Relaxed structures from a DFT study of interstitial B at the intrinsic stacking fault on (111) in Ag (Fm-3m)

They can include metastable forms, forms that only their symmetry keeps from distorting, and reference structures, such as a clean host or a free molecule. Many lattices were held, and may come from another functional. Learned potentials proposed many of the starting structures, and made any amorphous part.

A periodic cell with the fault and a point defect at one site (132 Ag and 1 B atoms), relaxed in r2SCAN:
133
Lattice="8.7106 -5.0291 0 0 10.0582 0 0 0 26.1051" pbc="T T T"
Ag 0 1.676 2.349
Ag 2.904 1.676 2.349
Ag 1.452 4.191 2.349
Ag 5.807 -3.353 2.355
Ag 1.452 -0.838 2.354
Ag 4.356 -0.838 2.355
Ag 7.259 -0.838 2.354
Ag 5.807 1.676 2.355
Ag 4.355 4.191 2.354
Ag 7.258 4.191 2.355
Ag 0 6.706 2.355
Ag 2.903 6.706 2.355
Ag 7.26 -4.19 4.718
Ag 2.904 -1.677 4.723
Ag 5.806 -1.676 4.723
Ag 1.452 0.838 4.714
Ag 4.354 0.839 4.718
Ag 7.258 0.839 4.723
Ag -0.001 3.353 4.714
Ag 2.904 3.353 4.714
Ag 5.808 3.353 4.723
Ag 1.452 5.866 4.718
Ag 4.356 5.869 4.723
Ag -0.001 8.381 4.723
Ag 4.355 -2.514 7.095
Ag 7.258 -2.511 7.081
Ag 2.901 -0.003 7.081
Ag 5.799 0.005 7.086
Ag 8.707 -0.001 7.081
Ag 1.452 2.515 7.076
Ag 4.356 2.518 7.081
Ag 7.259 2.515 7.095
Ag 2.907 5.028 7.081
Ag 5.815 5.034 7.086
Ag 1.452 7.535 7.086
Ag 0.003 10.056 7.081
Ag 8.706 -3.355 9.435
Ag 7.235 -0.824 9.439
Ag 2.908 1.674 9.435
Ag 1.452 4.196 9.435
Ag 4.379 4.205 9.439
Ag 1.452 9.193 9.439
Ag 5.815 -3.343 9.459
Ag 4.343 -0.836 9.459
Ag 5.799 1.686 9.459
Ag 8.706 1.665 9.459
Ag 7.271 4.193 9.459
Ag 2.908 6.694 9.459
Ag 5.785 -1.668 11.84
Ag 8.629 -1.629 11.764
Ag 1.452 0.745 11.764
Ag 4.357 0.837 11.843
Ag 7.24 0.853 11.84
Ag 8.707 3.329 11.84
Ag 2.985 3.4 11.764
Ag 5.829 3.362 11.84
Ag 1.452 5.87 11.843
Ag 4.374 5.882 11.84
Ag 7.257 5.866 11.843
Ag 2.907 8.358 11.84
B 1.452 2.515 13.04
Ag 4.374 -0.853 14.24
Ag 7.257 -0.837 14.237
Ag 5.829 1.668 14.24
Ag 8.707 1.7 14.24
Ag 4.357 4.192 14.237
Ag 7.24 4.176 14.24
Ag 2.907 6.729 14.24
Ag 5.785 6.697 14.24
Ag 1.452 9.218 14.237
Ag 8.629 -3.399 14.317
Ag 2.985 1.63 14.317
Ag 1.452 4.285 14.317
Ag 2.908 -1.664 16.621
Ag 5.815 -1.686 16.621
Ag 8.706 -1.674 16.645
Ag 1.452 0.833 16.645
Ag 4.379 0.825 16.641
Ag 7.271 0.836 16.621
Ag 5.799 3.343 16.621
Ag 2.908 3.355 16.645
Ag 8.706 3.365 16.621
Ag 1.452 5.895 16.641
Ag 4.343 5.865 16.621
Ag 7.235 5.854 16.641
Ag 4.355 -2.514 18.985
Ag 7.258 -2.518 19
Ag 2.907 0.001 19
Ag 5.815 -0.004 18.994
Ag 1.452 2.515 19.004
Ag 4.356 2.511 19
Ag 7.259 2.515 18.985
Ag 0.003 5.032 19
Ag 2.901 5.032 19
Ag 5.799 5.025 18.994
Ag 8.707 5.03 19
Ag 1.452 7.553 18.994
Ag 5.806 -3.353 21.358
Ag 1.452 -0.836 21.362
Ag 4.356 -0.839 21.358
Ag 7.26 -0.839 21.362
Ag -0.001 1.676 21.367
Ag 2.904 1.676 21.367
Ag 5.808 1.676 21.358
Ag 1.452 4.192 21.367
Ag 4.354 4.19 21.362
Ag 7.258 4.19 21.358
Ag -0.001 6.707 21.358
Ag 2.904 6.707 21.358
Ag 7.259 -4.191 23.726
Ag 2.903 -1.677 23.725
Ag 5.807 -1.676 23.725
Ag 1.452 0.838 23.731
Ag 4.355 0.838 23.726
Ag 7.258 0.839 23.725
Ag 0 3.353 23.731
Ag 2.904 3.353 23.731
Ag 5.807 3.353 23.725
Ag 1.452 5.867 23.726
Ag 4.356 5.868 23.725
Ag 0 8.382 23.725
Ag 4.355 -2.514 26.093
Ag 7.258 -2.514 26.093
Ag 0 0 26.093
Ag 2.904 0 26.093
Ag 5.807 0 26.093
Ag 1.452 2.515 26.093
Ag 4.356 2.515 26.093
Ag 7.259 2.515 26.093
Ag 0 5.03 26.093
Ag 2.904 5.03 26.093
Ag 5.807 5.029 26.093
Ag 1.452 7.544 26.093

A periodic cell with the fault and a point defect at one site (132 Ag and 1 B atoms), relaxed in r2SCAN:
133
Lattice="8.7106 -5.0291 0 0 10.0582 0 0 0 26.1051" pbc="T T T"
Ag 5.806 -3.352 2.359
Ag 1.45 -0.837 2.361
Ag 4.354 -0.839 2.359
Ag 7.259 -0.838 2.359
Ag -0.001 1.675 2.361
Ag 2.903 1.677 2.359
Ag 5.806 1.678 2.359
Ag 1.45 4.191 2.359
Ag 4.355 4.191 2.359
Ag 7.259 4.192 2.361
Ag -0.001 6.705 2.359
Ag 2.903 6.707 2.359
Ag 7.258 -4.19 4.725
Ag 2.901 -1.675 4.724
Ag 5.806 -1.677 4.724
Ag 1.451 0.839 4.725
Ag 4.354 0.839 4.724
Ag 7.259 0.839 4.724
Ag -0.001 3.351 4.724
Ag 2.903 3.352 4.724
Ag 5.808 3.354 4.724
Ag 1.451 5.868 4.724
Ag 4.355 5.868 4.724
Ag -0.001 8.382 4.725
Ag 4.354 -2.514 7.087
Ag 7.257 -2.514 7.091
Ag -0.001 0 7.088
Ag 2.904 0.001 7.091
Ag 5.806 0 7.085
Ag 1.452 2.516 7.091
Ag 4.356 2.515 7.087
Ag 7.258 2.514 7.091
Ag -0.001 5.028 7.087
Ag 2.903 5.029 7.085
Ag 5.805 5.03 7.091
Ag 1.451 7.543 7.091
Ag 5.803 -3.35 9.453
Ag 1.454 -0.84 9.452
Ag 4.361 -0.84 9.453
Ag 7.257 -0.832 9.453
Ag -0.001 1.68 9.452
Ag 2.907 1.679 9.453
Ag 5.802 1.673 9.453
Ag 1.452 4.198 9.453
Ag 4.349 4.189 9.453
Ag 7.255 4.19 9.452
Ag -0.001 6.701 9.453
Ag 2.908 6.702 9.453
Ag 7.255 -4.189 11.807
Ag 2.928 -1.691 11.814
Ag 5.819 -1.678 11.83
Ag 1.455 0.84 11.807
Ag 4.346 0.828 11.83
Ag 7.254 0.851 11.83
Ag 5.781 3.338 11.814
Ag -0.001 3.382 11.814
Ag 2.89 3.351 11.83
Ag 1.456 5.88 11.83
Ag 4.363 5.858 11.83
Ag -0.001 8.378 11.807
Ag 1.532 -0.885 14.138
Ag -0.001 1.771 14.138
Ag 7.177 4.144 14.138
Ag 5.804 -3.351 14.22
Ag 4.378 -0.848 14.218
Ag 7.255 -0.812 14.218
Ag 2.905 1.678 14.22
Ag 5.786 1.661 14.218
Ag 1.454 4.217 14.218
Ag 4.331 4.181 14.218
Ag -0.001 6.703 14.22
Ag 2.923 6.691 14.218
B -0.001 0 15.414
Ag 2.906 -1.678 16.613
Ag 5.79 -1.66 16.617
Ag 4.377 0.845 16.617
Ag 7.253 0.816 16.617
Ag -0.001 3.357 16.613
Ag 2.919 3.369 16.617
Ag 5.803 3.351 16.613
Ag 1.457 5.845 16.617
Ag 4.333 5.874 16.617
Ag 7.177 -4.144 16.69
Ag 1.533 0.886 16.69
Ag -0.001 8.288 16.69
Ag 4.361 -2.518 18.99
Ag 7.255 -2.496 19.016
Ag -0.001 0 19.017
Ag 2.92 -0.006 19.016
Ag 5.806 0 19.002
Ag 1.454 2.533 19.016
Ag 4.349 2.511 18.99
Ag 7.244 2.503 19.016
Ag -0.001 5.037 18.99
Ag 2.903 5.029 19.002
Ag 5.789 5.023 19.016
Ag 1.465 7.532 19.016
Ag 5.809 -3.354 21.372
Ag 1.453 -0.839 21.372
Ag 4.361 -0.844 21.369
Ag 7.261 -0.829 21.369
Ag -0.001 1.679 21.372
Ag 2.901 1.675 21.372
Ag 5.798 1.675 21.369
Ag 1.449 4.2 21.369
Ag 4.348 4.185 21.369
Ag 7.256 4.19 21.372
Ag -0.001 6.708 21.372
Ag 2.912 6.704 21.369
Ag 7.259 -4.191 23.737
Ag 2.904 -1.676 23.733
Ag 5.81 -1.676 23.735
Ag 1.451 0.838 23.737
Ag 4.353 0.835 23.735
Ag 7.256 0.842 23.735
Ag -0.001 3.354 23.733
Ag 2.899 3.353 23.735
Ag 5.806 3.353 23.733
Ag 1.453 5.871 23.735
Ag 4.357 5.864 23.735
Ag -0.001 8.383 23.737
Ag 4.356 -2.515 26.097
Ag 7.26 -2.515 26.102
Ag -0.001 0 26.101
Ag 2.902 0 26.102
Ag 5.806 0 26.1
Ag 1.45 2.514 26.102
Ag 4.354 2.514 26.097
Ag 7.258 2.517 26.102
Ag -0.001 5.031 26.097
Ag 2.903 5.029 26.1
Ag 5.808 5.029 26.102
Ag 1.451 7.546 26.102

A periodic cell with the fault and a point defect at one site (132 Ag and 1 B atoms), relaxed in r2SCAN:
133
Lattice="8.7106 -5.0291 0 0 10.0582 0 0 0 26.1051" pbc="T T T"
Ag 7.258 -2.514 0.004
Ag -0.001 0.001 0.004
Ag 2.904 0 -0.001
Ag 5.81 0 0
Ag 1.451 2.515 0.004
Ag 4.352 2.512 0
Ag 7.256 2.519 0
Ag -0.001 5.031 -0.001
Ag 2.899 5.029 0
Ag 5.805 5.029 -0.001
Ag 1.453 7.548 0
Ag 4.357 7.541 0
Ag 5.807 -3.353 2.367
Ag 1.451 -0.836 2.367
Ag 4.356 -0.838 2.363
Ag 7.259 -0.838 2.367
Ag -0.001 1.677 2.367
Ag 2.902 1.676 2.367
Ag 5.806 1.677 2.365
Ag 1.45 4.191 2.367
Ag 4.353 4.191 2.363
Ag 7.258 4.193 2.367
Ag -0.001 6.708 2.363
Ag 2.903 6.706 2.365
Ag 7.259 -4.19 4.732
Ag 2.903 -1.675 4.73
Ag 5.806 -1.676 4.73
Ag 1.45 0.839 4.732
Ag 4.354 0.838 4.73
Ag 7.259 0.839 4.73
Ag -0.001 3.352 4.732
Ag 2.903 3.353 4.73
Ag 5.806 3.354 4.73
Ag 1.45 5.868 4.73
Ag 4.355 5.867 4.73
Ag -0.001 8.382 4.73
Ag 4.355 -2.514 7.094
Ag 7.258 -2.514 7.096
Ag -0.001 0 7.096
Ag 2.901 0.001 7.095
Ag 5.807 0 7.094
Ag 1.451 2.515 7.096
Ag 4.354 2.515 7.094
Ag 7.258 2.516 7.094
Ag -0.001 5.028 7.095
Ag 2.902 5.029 7.094
Ag 5.808 5.03 7.095
Ag 1.451 7.545 7.094
Ag 5.806 -3.352 9.463
Ag 1.451 -0.838 9.463
Ag 4.355 -0.838 9.457
Ag 7.258 -0.837 9.463
Ag -0.001 1.677 9.459
Ag 2.903 1.677 9.463
Ag 5.806 1.677 9.456
Ag 1.451 4.192 9.463
Ag 4.354 4.191 9.457
Ag 7.258 4.191 9.463
Ag -0.001 6.706 9.457
Ag 2.903 6.706 9.456
Ag 2.908 -1.678 11.825
Ag 5.804 -1.675 11.83
Ag 1.452 0.838 11.83
Ag 4.359 0.835 11.825
Ag 7.259 0.844 11.825
Ag -0.001 3.354 11.83
Ag 2.905 3.355 11.83
Ag 5.801 3.351 11.825
Ag 1.45 5.874 11.825
Ag 4.35 5.864 11.825
Ag 7.257 5.867 11.83
Ag -0.001 8.38 11.83
Ag 4.35 -0.835 14.215
Ag 7.244 -0.826 14.191
Ag -0.001 1.677 14.191
Ag 2.92 1.683 14.191
Ag 5.806 1.677 14.202
Ag 1.465 4.203 14.191
Ag 4.358 4.194 14.215
Ag 7.255 4.174 14.191
Ag -0.001 6.701 14.215
Ag 2.903 6.706 14.202
Ag 5.789 6.712 14.191
Ag 1.454 9.203 14.191
Ag 1.534 0.791 16.519
Ag -0.001 3.449 16.519
Ag 7.175 5.82 16.519
Ag 5.805 -1.675 16.597
Ag 4.377 0.832 16.593
Ag 7.253 0.861 16.593
Ag 5.789 3.337 16.593
Ag 2.904 3.354 16.597
Ag 1.456 5.891 16.593
Ag 4.332 5.861 16.593
Ag -0.001 8.381 16.597
Ag 2.92 8.367 16.593
B -0.001 1.677 17.789
Ag 2.906 -0.001 18.984
Ag 5.791 0.016 18.987
Ag 4.375 2.521 18.987
Ag 7.253 2.494 18.987
Ag -0.001 5.033 18.984
Ag 2.918 5.045 18.987
Ag 5.803 5.028 18.984
Ag 1.456 7.523 18.987
Ag 4.334 7.55 18.987
Ag 7.178 -2.468 19.064
Ag 1.531 2.561 19.064
Ag -0.001 9.966 19.064
Ag 4.361 -0.841 21.36
Ag 7.255 -0.82 21.386
Ag -0.001 1.677 21.39
Ag 2.92 1.67 21.386
Ag 5.806 1.677 21.371
Ag 1.454 4.209 21.386
Ag 4.348 4.188 21.36
Ag 7.244 4.18 21.386
Ag -0.001 6.713 21.36
Ag 2.903 6.706 21.371
Ag 5.789 6.699 21.386
Ag 1.465 9.209 21.386
Ag 2.911 -1.678 23.739
Ag 5.808 -1.677 23.743
Ag 1.453 0.838 23.745
Ag 4.36 0.832 23.739
Ag 7.261 0.847 23.739
Ag -0.001 3.355 23.745
Ag 2.9 3.352 23.743
Ag 5.798 3.351 23.739
Ag 1.448 5.876 23.739
Ag 4.348 5.861 23.739
Ag 7.256 5.867 23.745
Ag -0.001 8.385 23.743

A periodic cell with the fault and a point defect at one site (132 Ag and 1 B atoms), relaxed in r2SCAN:
133
Lattice="8.7106 -5.0291 0 0 10.0582 0 0 0 26.1051" pbc="T T T"
Ag 4.339 -2.499 -0.002
Ag 2.925 0.007 -0.002
Ag 5.802 -0.021 -0.002
Ag 1.468 2.53 -0.002
Ag 0.005 5.008 -0.002
Ag 2.883 5.036 -0.002
Ag 0.08 0.047 0.075
Ag 7.259 2.422 0.075
Ag 5.727 5.076 0.075
Ag 5.804 -3.334 2.398
Ag 1.469 -0.845 2.398
Ag 4.355 -0.838 2.383
Ag 7.259 -0.831 2.372
Ag 0.003 1.695 2.398
Ag 2.898 1.673 2.372
Ag 5.793 1.665 2.398
Ag 1.452 4.191 2.383
Ag 4.338 4.184 2.398
Ag 7.259 4.191 2.403
Ag 0.015 6.694 2.398
Ag 2.91 6.702 2.372
Ag 7.259 -4.188 4.756
Ag 5.81 -1.667 4.751
Ag 8.708 -1.667 4.751
Ag 1.449 0.837 4.754
Ag 4.346 0.836 4.751
Ag 7.259 0.841 4.754
Ag 2.897 3.346 4.751
Ag 5.805 3.352 4.756
Ag 1.461 5.865 4.751
Ag 4.358 5.866 4.754
Ag 0.002 8.381 4.756
Ag 2.91 8.375 4.751
Ag 4.36 -2.514 7.116
Ag 7.259 -2.513 7.115
Ag 0 0 7.12
Ag 2.902 -0.003 7.116
Ag 5.805 0.004 7.116
Ag 1.448 2.515 7.116
Ag 4.354 2.514 7.115
Ag 7.259 2.515 7.12
Ag 0.002 5.033 7.116
Ag 2.906 5.026 7.116
Ag 5.808 5.029 7.12
Ag 1.453 7.543 7.115
Ag 5.808 -3.353 9.483
Ag 8.71 -3.353 9.483
Ag 4.355 -0.838 9.481
Ag 7.259 -0.837 9.478
Ag 2.903 1.676 9.478
Ag 5.807 1.678 9.483
Ag 1.452 4.191 9.481
Ag 4.356 4.19 9.483
Ag 7.259 4.191 9.482
Ag 0 6.707 9.483
Ag 2.905 6.705 9.478
Ag 1.451 9.219 9.483
Ag 7.259 -4.191 11.85
Ag 2.903 -1.677 11.849
Ag 5.808 -1.676 11.849
Ag 1.453 0.839 11.849
Ag 4.355 0.839 11.849
Ag 7.259 0.837 11.849
Ag -0.001 3.353 11.849
Ag 2.904 3.352 11.849
Ag 5.808 3.353 11.85
Ag 1.452 5.868 11.849
Ag 4.354 5.868 11.849
Ag -0.001 8.382 11.85
Ag 5.807 -3.354 14.22
Ag 1.451 -0.837 14.22
Ag 4.355 -0.838 14.222
Ag 7.259 -0.839 14.225
Ag 0 1.675 14.22
Ag 2.905 1.677 14.225
Ag 5.808 1.677 14.22
Ag 8.71 1.677 14.22
Ag 1.452 4.191 14.222
Ag 4.356 4.192 14.22
Ag 7.259 4.191 14.221
Ag 2.902 6.706 14.225
Ag 7.259 -4.191 16.587
Ag 2.902 -1.673 16.591
Ag 5.805 -1.68 16.591
Ag 1.453 0.839 16.592
Ag 4.36 0.838 16.591
Ag 7.259 0.837 16.592
Ag 0.002 3.349 16.591
Ag 2.906 3.356 16.591
Ag 5.808 3.353 16.587
Ag 1.448 5.868 16.591
Ag 4.354 5.868 16.592
Ag 0 8.382 16.587
Ag 7.259 -2.517 18.953
Ag 0.002 0.001 18.951
Ag 2.91 0.007 18.957
Ag 5.81 -0.009 18.957
Ag 8.708 -0.009 18.957
Ag 1.461 2.517 18.957
Ag 4.358 2.516 18.953
Ag 7.259 2.512 18.951
Ag 2.897 5.036 18.957
Ag 5.805 5.031 18.951
Ag 1.449 7.545 18.953
Ag 4.346 7.546 18.957
Ag 5.793 -3.341 21.309
Ag 1.469 -0.832 21.309
Ag 4.355 -0.838 21.324
Ag 7.259 -0.845 21.336
Ag 0.014 1.688 21.309
Ag 2.91 1.68 21.336
Ag 5.804 1.658 21.309
Ag 1.452 4.191 21.324
Ag 4.338 4.198 21.309
Ag 7.259 4.191 21.305
Ag 0.003 6.687 21.309
Ag 2.898 6.709 21.336
Ag 7.259 -4.097 23.632
Ag 5.726 3.306 23.632
Ag 0.081 8.335 23.632
Ag 2.925 -1.683 23.709
Ag 5.802 -1.654 23.709
Ag 1.454 0.84 23.712
Ag 4.339 0.823 23.709
Ag 7.259 0.836 23.712
Ag 2.882 3.346 23.709
Ag 0.005 3.375 23.709
Ag 1.468 5.852 23.709
Ag 4.353 5.869 23.712
B 7.259 4.191 24.905
Ag 7.259 -2.511 26.101
Ag 4.353 2.513 26.101
Ag 1.455 7.542 26.101
